Relaxed structures from a DFT study of H at the Σ11 (113)[1-10] symmetric tilt grain boundary in fcc Al

They can include metastable forms and reference structures, such as a clean host or a free molecule. Learned potentials proposed many of the starting structures, and made any amorphous part.

A slab (Al154H), relaxed in r2SCAN with the first 21 atoms held:
155
Lattice="9.8863 4.6841 0 0 9.3683 0 0 0 38.39" pbc="T T F"
Al 2.116 4.889 18.475
Al 4.94 4.889 18.475
Al 7.765 4.889 18.475
Al 0.703 9.573 18.475
Al 3.528 9.573 18.475
Al 6.353 9.573 18.475
Al 9.177 9.573 18.475
Al 2.116 2.359 19.804
Al 4.94 2.359 19.804
Al 0.704 7.043 19.804
Al 3.528 7.043 19.804
Al 6.353 7.043 19.804
Al 9.177 7.043 19.804
Al 7.765 11.727 19.804
Al 2.116 4.893 21.148
Al 4.94 4.893 21.148
Al 7.765 4.893 21.148
Al 0.703 9.577 21.148
Al 3.528 9.577 21.148
Al 6.353 9.577 21.148
Al 9.177 9.577 21.148
H 3.536 2.17 5.398
Al 2.11 2.29 6.484
Al 0.708 6.961 6.486
Al 3.532 6.97 6.49
Al 6.358 6.963 6.488
Al 9.198 6.955 6.487
Al 7.754 11.638 6.485
Al 4.957 11.658 6.485
Al 0.711 4.42 7.552
Al 3.536 4.438 7.613
Al 6.361 4.419 7.553
Al 9.177 4.413 7.556
Al 2.11 9.11 7.559
Al 4.958 9.111 7.562
Al 7.78 9.099 7.561
Al 3.534 1.876 8.841
Al 0.685 1.878 8.9
Al 2.12 6.565 8.881
Al 4.947 6.566 8.88
Al 7.762 6.56 8.88
Al 6.382 11.246 8.899
Al 9.19 11.244 8.879
Al 2.123 4.023 10.025
Al 4.96 4.023 10.023
Al 7.79 4.036 10.03
Al 0.719 8.714 10.027
Al 3.541 8.726 10.011
Al 6.362 8.715 10.028
Al 9.18 8.722 10.033
Al 2.125 1.473 11.279
Al 0.708 6.157 11.276
Al 3.536 6.161 11.273
Al 6.363 6.158 11.276
Al 9.186 6.164 11.279
Al 4.947 10.842 11.279
Al 7.772 10.848 11.279
Al 0.707 3.611 12.47
Al 3.535 3.61 12.456
Al 6.362 3.612 12.468
Al 2.121 8.292 12.464
Al 4.947 8.293 12.464
Al 7.772 8.297 12.465
Al 9.182 12.98 12.465
Al 0.707 1.049 13.684
Al 2.118 5.728 13.686
Al 4.943 5.728 13.685
Al 7.767 5.735 13.691
Al 3.531 10.416 13.688
Al 6.354 10.418 13.685
Al 9.18 10.418 13.693
Al 2.113 3.172 14.894
Al 4.939 3.173 14.893
Al 0.702 7.858 14.893
Al 3.527 7.856 14.895
Al 6.35 7.858 14.892
Al 9.176 7.856 14.896
Al 7.762 12.54 14.895
Al 0.7 5.308 16.09
Al 3.524 5.307 16.087
Al 6.348 5.309 16.09
Al 9.172 5.308 16.092
Al 2.112 9.993 16.089
Al 4.939 9.992 16.09
Al 7.763 9.993 16.091
Al 0.701 2.754 17.329
Al 3.526 2.753 17.33
Al 2.113 7.437 17.328
Al 4.939 7.438 17.328
Al 7.762 7.437 17.333
Al 6.35 12.121 17.329
Al 9.175 12.119 17.333
Al 0.706 2.756 22.276
Al 3.529 2.756 22.277
Al 2.117 7.44 22.276
Al 4.942 7.439 22.275
Al 7.766 7.44 22.274
Al 6.353 12.124 22.275
Al 9.178 12.123 22.274
Al 0.706 5.319 23.536
Al 3.531 5.318 23.538
Al 6.357 5.318 23.537
Al 9.181 5.319 23.536
Al 2.118 10.004 23.536
Al 4.944 10.003 23.535
Al 7.767 10.003 23.536
Al 2.126 3.189 24.704
Al 4.951 3.189 24.703
Al 0.714 7.874 24.703
Al 3.539 7.874 24.703
Al 6.363 7.873 24.702
Al 9.188 7.873 24.703
Al 7.775 12.558 24.703
Al 0.72 1.073 25.954
Al 2.132 5.758 25.955
Al 4.957 5.757 25.953
Al 7.782 5.757 25.954
Al 3.544 10.442 25.953
Al 6.369 10.442 25.953
Al 9.194 10.442 25.954
Al 0.724 3.622 27.127
Al 3.548 3.622 27.126
Al 6.372 3.622 27.126
Al 2.135 8.306 27.126
Al 4.96 8.306 27.127
Al 7.785 8.305 27.126
Al 9.197 12.99 27.126
Al 2.143 1.492 28.389
Al 0.732 6.176 28.389
Al 3.556 6.176 28.389
Al 6.38 6.176 28.389
Al 9.205 6.176 28.39
Al 4.968 10.861 28.389
Al 7.792 10.86 28.389
Al 2.14 4.025 29.528
Al 4.966 4.024 29.527
Al 7.79 4.025 29.527
Al 0.728 8.709 29.528
Al 3.553 8.708 29.528
Al 6.377 8.708 29.528
Al 9.203 8.708 29.529
Al 0.731 1.883 30.854
Al 3.555 1.882 30.852
Al 2.142 6.566 30.853
Al 4.967 6.567 30.854
Al 7.792 6.566 30.854
Al 9.204 11.25 30.854
Al 6.379 11.25 30.854
Al 0.732 4.424 31.928
Al 3.556 4.424 31.925
Al 6.38 4.423 31.925
Al 9.206 4.424 31.925
Al 2.144 9.109 31.925
Al 4.97 9.107 31.928
Al 7.793 9.107 31.928

A slab (Al154H), relaxed in r2SCAN with the first 21 atoms held:
155
Lattice="9.8863 4.6841 0 0 9.3683 0 0 0 38.39" pbc="T T F"
Al 2.116 4.889 18.475
Al 4.94 4.889 18.475
Al 7.765 4.889 18.475
Al 0.703 9.573 18.475
Al 3.528 9.573 18.475
Al 6.353 9.573 18.475
Al 9.177 9.573 18.475
Al 2.116 2.359 19.804
Al 4.94 2.359 19.804
Al 0.704 7.043 19.804
Al 3.528 7.043 19.804
Al 6.353 7.043 19.804
Al 9.177 7.043 19.804
Al 7.765 11.727 19.804
Al 2.116 4.893 21.148
Al 4.94 4.893 21.148
Al 7.765 4.893 21.148
Al 0.703 9.577 21.148
Al 3.528 9.577 21.148
Al 6.353 9.577 21.148
Al 9.177 9.577 21.148
H 3.53 5.378 5.989
Al 2.114 2.278 6.486
Al 0.665 6.985 6.501
Al 3.534 7.01 6.519
Al 6.4 6.987 6.498
Al 9.192 6.967 6.49
Al 4.953 11.648 6.485
Al 7.758 11.652 6.488
Al 3.535 4.415 7.517
Al 2.109 9.125 7.546
Al 4.962 9.127 7.544
Al 0.706 4.422 7.567
Al 6.363 4.423 7.564
Al 9.177 4.429 7.57
Al 7.779 9.113 7.569
Al 0.708 1.877 8.884
Al 3.533 1.893 8.884
Al 2.123 6.549 8.868
Al 4.944 6.549 8.869
Al 7.767 6.567 8.884
Al 6.359 11.247 8.883
Al 9.186 11.251 8.884
Al 2.129 4.025 10.028
Al 4.952 4.023 10.028
Al 7.781 4.032 10.028
Al 0.716 8.715 10.023
Al 3.542 8.71 9.999
Al 6.366 8.715 10.023
Al 9.187 8.715 10.029
Al 2.126 1.471 11.277
Al 0.71 6.16 11.278
Al 3.536 6.155 11.269
Al 6.361 6.16 11.276
Al 9.189 6.159 11.282
Al 4.946 10.838 11.276
Al 7.768 10.842 11.282
Al 0.714 3.61 12.466
Al 3.533 3.607 12.474
Al 6.354 3.61 12.466
Al 2.124 8.291 12.455
Al 4.945 8.292 12.455
Al 7.772 8.297 12.467
Al 9.183 12.98 12.467
Al 0.706 1.046 13.685
Al 2.12 5.731 13.686
Al 4.942 5.73 13.686
Al 7.766 5.73 13.686
Al 3.532 10.413 13.683
Al 6.356 10.414 13.686
Al 9.182 10.416 13.685
Al 2.114 3.171 14.896
Al 4.94 3.172 14.893
Al 0.704 7.858 14.894
Al 3.527 7.856 14.89
Al 6.35 7.857 14.892
Al 9.176 7.856 14.894
Al 7.765 12.541 14.895
Al 0.702 5.308 16.09
Al 3.525 5.308 16.089
Al 6.35 5.308 16.089
Al 9.175 5.309 16.091
Al 2.113 9.993 16.09
Al 4.937 9.993 16.09
Al 7.763 9.994 16.09
Al 0.701 2.754 17.332
Al 3.527 2.753 17.331
Al 2.113 7.436 17.33
Al 4.939 7.437 17.33
Al 7.763 7.437 17.329
Al 6.352 12.124 17.332
Al 9.176 12.121 17.33
Al 0.705 2.756 22.276
Al 3.53 2.756 22.277
Al 2.116 7.44 22.276
Al 4.942 7.44 22.276
Al 7.766 7.44 22.277
Al 6.355 12.124 22.276
Al 9.179 12.124 22.276
Al 0.706 5.318 23.537
Al 3.531 5.319 23.537
Al 6.356 5.318 23.537
Al 9.18 5.32 23.538
Al 2.119 10.003 23.537
Al 4.943 10.002 23.537
Al 7.768 10.003 23.538
Al 2.125 3.189 24.704
Al 4.951 3.19 24.703
Al 0.713 7.873 24.703
Al 3.539 7.874 24.704
Al 6.363 7.873 24.705
Al 9.188 7.873 24.705
Al 7.775 12.557 24.704
Al 0.72 1.073 25.954
Al 2.132 5.757 25.955
Al 4.957 5.757 25.955
Al 7.782 5.756 25.955
Al 3.545 10.442 25.956
Al 6.369 10.441 25.956
Al 9.194 10.441 25.955
Al 0.724 3.621 27.128
Al 3.548 3.621 27.128
Al 6.373 3.621 27.128
Al 2.136 8.306 27.128
Al 4.961 8.305 27.128
Al 7.785 8.305 27.128
Al 9.198 12.989 27.128
Al 2.144 1.491 28.391
Al 0.731 6.175 28.391
Al 3.557 6.175 28.391
Al 6.38 6.175 28.392
Al 9.206 6.175 28.391
Al 4.969 10.86 28.392
Al 7.794 10.858 28.391
Al 2.141 4.022 29.529
Al 4.966 4.023 29.531
Al 7.791 4.023 29.53
Al 0.729 8.708 29.53
Al 3.553 8.707 29.53
Al 6.378 8.707 29.53
Al 9.203 8.707 29.53
Al 0.731 1.881 30.857
Al 3.555 1.881 30.857
Al 2.144 6.565 30.855
Al 4.968 6.565 30.857
Al 7.793 6.566 30.855
Al 9.204 11.25 30.856
Al 6.379 11.25 30.856
Al 0.733 4.423 31.928
Al 3.558 4.422 31.928
Al 6.383 4.424 31.929
Al 9.206 4.422 31.93
Al 2.144 9.107 31.929
Al 4.969 9.107 31.929
Al 7.794 9.108 31.928

A slab (Al154H), relaxed in r2SCAN with the first 21 atoms held:
155
Lattice="9.8863 4.6841 0 0 9.3683 0 0 0 38.39" pbc="T T F"
Al 2.116 4.889 18.475
Al 4.94 4.889 18.475
Al 7.765 4.889 18.475
Al 0.703 9.573 18.475
Al 3.528 9.573 18.475
Al 6.353 9.573 18.475
Al 9.177 9.573 18.475
Al 2.116 2.359 19.804
Al 4.94 2.359 19.804
Al 0.704 7.043 19.804
Al 3.528 7.043 19.804
Al 6.353 7.043 19.804
Al 9.177 7.043 19.804
Al 7.765 11.727 19.804
Al 2.116 4.893 21.148
Al 4.94 4.893 21.148
Al 7.765 4.893 21.148
Al 0.703 9.577 21.148
Al 3.528 9.577 21.148
Al 6.353 9.577 21.148
Al 9.177 9.577 21.148
Al 2.119 2.279 6.489
Al 0.707 6.963 6.486
Al 3.531 6.963 6.489
Al 6.356 6.962 6.488
Al 9.181 6.963 6.487
Al 4.945 11.646 6.487
Al 7.768 11.647 6.485
Al 0.709 4.42 7.56
Al 3.534 4.42 7.561
Al 6.358 4.42 7.56
Al 9.183 4.42 7.56
Al 2.121 9.103 7.561
Al 4.946 9.104 7.56
Al 7.77 9.104 7.559
Al 0.707 1.878 8.881
Al 3.532 1.877 8.881
Al 2.119 6.562 8.881
Al 4.945 6.562 8.881
Al 7.769 6.562 8.881
Al 6.357 11.246 8.88
Al 9.181 11.246 8.879
Al 2.127 4.031 10.025
Al 4.953 4.032 10.025
Al 7.778 4.032 10.025
Al 0.716 8.715 10.025
Al 3.54 8.716 10.026
Al 6.365 8.716 10.024
Al 9.189 8.715 10.024
Al 2.122 1.478 11.278
Al 0.71 6.163 11.276
Al 3.535 6.162 11.278
Al 6.359 6.162 11.278
Al 9.184 6.162 11.278
Al 4.948 10.846 11.277
Al 7.771 10.846 11.277
Al 0.708 3.614 12.464
Al 3.533 3.614 12.466
Al 6.358 3.616 12.465
Al 2.12 8.299 12.465
Al 4.946 8.299 12.465
Al 7.77 8.298 12.465
Al 9.183 12.983 12.466
Al 0.705 1.05 13.688
Al 2.118 5.734 13.687
Al 4.943 5.734 13.688
Al 7.767 5.735 13.688
Al 3.53 10.418 13.688
Al 6.355 10.419 13.688
Al 9.179 10.419 13.687
Al 2.112 3.174 14.894
Al 4.938 3.174 14.895
Al 0.7 7.859 14.893
Al 3.525 7.859 14.893
Al 6.351 7.858 14.893
Al 9.175 7.858 14.894
Al 7.762 12.542 14.895
Al 0.7 5.31 16.09
Al 3.524 5.309 16.09
Al 6.349 5.309 16.09
Al 9.174 5.309 16.091
Al 2.112 9.993 16.09
Al 4.937 9.993 16.091
Al 7.761 9.994 16.091
Al 0.701 2.754 17.332
Al 3.525 2.754 17.33
Al 2.112 7.436 17.331
Al 4.938 7.437 17.331
Al 7.763 7.437 17.331
Al 6.35 12.122 17.331
Al 9.175 12.122 17.33
Al 0.706 2.754 22.276
Al 3.53 2.753 22.28
Al 2.117 7.439 22.274
Al 4.942 7.439 22.276
Al 7.766 7.441 22.277
Al 6.353 12.123 22.276
Al 9.178 12.125 22.275
Al 0.707 5.32 23.536
Al 3.531 5.318 23.54
Al 6.355 5.319 23.537
Al 9.18 5.316 23.536
Al 2.118 10.001 23.538
Al 4.943 10.001 23.54
Al 7.768 10 23.536
Al 2.127 3.191 24.706
Al 4.949 3.191 24.706
Al 0.713 7.869 24.703
Al 3.538 7.867 24.709
Al 6.362 7.869 24.705
Al 9.188 7.872 24.701
Al 7.773 12.556 24.701
Al 0.72 1.069 25.946
Al 7.781 5.756 25.949
Al 6.367 10.437 25.947
Al 9.193 10.439 25.948
Al 2.132 5.751 25.966
Al 4.957 5.752 25.967
Al 3.544 10.437 25.955
Al 0.727 3.625 27.127
Al 3.547 3.616 27.14
Al 6.369 3.626 27.127
Al 2.138 8.302 27.132
Al 4.957 8.301 27.132
Al 7.778 8.302 27.115
Al 9.202 12.986 27.114
Al 2.137 1.497 28.389
Al 0.73 6.174 28.395
Al 3.557 6.158 28.418
Al 6.381 6.174 28.398
Al 9.204 6.177 28.377
Al 4.973 10.864 28.387
Al 7.793 10.861 28.377
Al 7.797 4.034 29.505
Al 0.734 8.714 29.524
Al 3.554 8.698 29.531
Al 6.372 8.715 29.524
Al 9.197 8.719 29.506
Al 2.133 4.014 29.568
Al 4.972 4.014 29.568
Al 3.554 1.868 30.813
Al 7.831 6.593 30.827
Al 9.168 11.277 30.824
Al 0.753 1.899 30.863
Al 2.124 6.566 30.87
Al 4.988 6.566 30.872
Al 6.356 11.268 30.86
Al 0.608 4.446 31.887
Al 6.505 4.445 31.889
Al 9.252 4.441 31.92
Al 2.156 9.115 31.933
Al 4.957 9.116 31.934
Al 7.746 9.125 31.917
Al 3.559 4.471 31.97
H 3.547 4.243 33.55
